Relaxed structures: Fm-3m Al(111) on P42/mnm TaO2(100)

4 cells of Al(111) on 2 of TaO2(100), with [1-10] along [001]; the film is strained by +1.6% and +1.5% in the plane and −1.0% along its normal. The learned potential PET-MAD placed the film on the substrate, for up to three pairs of terminations. DFT then relaxed up to 6 Å on each side of the interface, with the rest of the substrate held and the rest of the film rigid, and the same atoms of each slab alone.

The interface (Al24O20Ta10), relaxed in r2SCAN+rVV10:
54
Lattice="-5.7068 0 0 -2.8534 -4.948 0 0 0 38.4" pbc="T T F"
O -7.13 -4.563 6.831
O -4.277 -4.563 6.831
Ta -5.702 -0.053 8.067
Ta -2.848 -0.053 8.067
O -4.277 -1.332 8.76
O -1.424 -1.332 8.76
O -5.711 -3.665 9.418
O -2.858 -3.665 9.418
Ta -7.134 -2.494 10.444
Ta -4.281 -2.494 10.444
O -5.711 -1.332 11.413
O -2.858 -1.332 11.413
O -7.136 -3.845 11.864
O -4.283 -3.845 11.864
Ta -2.853 0 12.909
Ta 0 0 12.909
O -4.281 -1.106 13.908
O -1.429 -1.106 13.908
O -5.71 -3.514 14.292
O -2.856 -3.515 14.294
Ta -7.133 -2.507 15.4
Ta -4.286 -2.507 15.4
O -5.709 -1.43 16.336
O -2.856 -1.435 16.334
O -7.135 -3.97 16.69
O -4.281 -3.97 16.69
Ta -5.708 -4.942 17.928
Ta -2.854 -4.94 17.931
O -4.284 -1.43 18.618
O -1.43 -1.43 18.618
Al -7.136 -3.086 19.345
Al -4.284 -3.086 19.345
Al -4.288 -0.564 20.315
Al -1.435 -0.564 20.315
Al -7.14 -2.671 22.198
Al -4.287 -2.671 22.198
Al -5.723 -0.155 22.563
Al -2.869 -0.155 22.564
Al -7.143 -4.33 24.728
Al -4.29 -4.33 24.728
Al -5.716 -1.856 24.728
Al -2.863 -1.856 24.728
Al -5.716 -3.505 27.002
Al -2.863 -3.505 27.002
Al -4.29 -1.031 27.002
Al -1.436 -1.031 27.002
Al -7.141 -2.68 29.272
Al -4.287 -2.68 29.272
Al -5.714 -0.206 29.272
Al -2.86 -0.206 29.272
Al -7.142 -4.326 31.57
Al -4.289 -4.326 31.57
Al -5.715 -1.852 31.57
Al -2.862 -1.852 31.57

The strained slab of Fm-3m Al(111) alone (Al24), relaxed in r2SCAN+rVV10:
24
Lattice="-5.7068 0 0 -2.8534 -4.948 0 0 0 25.6" pbc="T T F"
Al -5.718 -3.526 7.096
Al -2.864 -3.526 7.096
Al -4.291 -1.052 7.096
Al -1.438 -1.052 7.096
Al -7.141 -2.696 9.393
Al -4.287 -2.696 9.393
Al -5.714 -0.222 9.393
Al -2.861 -0.222 9.393
Al -7.142 -4.341 11.662
Al -4.288 -4.341 11.662
Al -5.715 -1.868 11.662
Al -2.862 -1.868 11.662
Al -5.715 -3.517 13.936
Al -2.862 -3.517 13.936
Al -4.289 -1.043 13.936
Al -1.435 -1.043 13.936
Al -7.139 -2.692 16.206
Al -4.286 -2.692 16.206
Al -5.713 -0.218 16.206
Al -2.859 -0.218 16.206
Al -7.141 -4.337 18.504
Al -4.288 -4.337 18.504
Al -5.714 -1.863 18.504
Al -2.861 -1.863 18.504
